Relaxed crystal structures

Hf5TiN5 (C2/m), relaxed in r2SCAN:
{"group": "C2/m", "cell": {"a": 9.977, "b": 4.524, "c": 6.31, "beta": 108.8}, "sites": [["Hf", "2a", 0, 0, 0], ["Hf", "4i", 0.3313, 0, 0.1699], ["Hf", "4i", 0.332, 0, 0.6634], ["Ti", "2c", 0, 0, 0.5], ["N", "2d", 0, 0.5, 0.5], ["N", "4i", 0.1643, 0, 0.8279], ["N", "4i", 0.168, 0, 0.3388]]}

La3Ti2N6 (I4/mmm), relaxed in r2SCAN:
{"group": "I4/mmm", "cell": {"a": 3.956, "c": 20.449}, "sites": [["La", "2a", 0, 0, 0], ["La", "4e", 0, 0, 0.1822], ["Ti", "4e", 0, 0, 0.3963], ["N", "4e", 0, 0, 0.3038], ["N", "8g", 0, 0.5, 0.0839]]}

ZrTiN (Pmmn), relaxed in r2SCAN:
{"group": "Pmmn", "origin": 2, "cell": {"a": 3.187, "b": 4.108, "c": 6.624}, "sites": [["Zr", "2a", 0.25, 0.25, 0.1428], ["Ti", "2a", 0.25, 0.25, 0.5945], ["N", "2b", 0.25, 0.75, 0.6163]]}

Zr2TiN3 (Immm), relaxed in r2SCAN:
{"group": "Immm", "cell": {"a": 3.17, "b": 4.494, "c": 9.503}, "sites": [["Zr", "4i", 0, 0, 0.3354], ["Ti", "2a", 0, 0, 0], ["N", "2d", 0.5, 0, 0.5], ["N", "4j", 0.5, 0, 0.1604]]}

Ti3TaN2 (Cmcm), relaxed in r2SCAN:
{"group": "Cmcm", "cell": {"a": 6.987, "b": 7.094, "c": 6.086}, "sites": [["Ti", "4c", 0, 0.2078, 0.25], ["Ti", "8e", 0.2976, 0, 0], ["Ta", "4c", 0, 0.795, 0.25], ["N", "4a", 0, 0, 0], ["N", "4c", 0, 0.4983, 0.25]]}
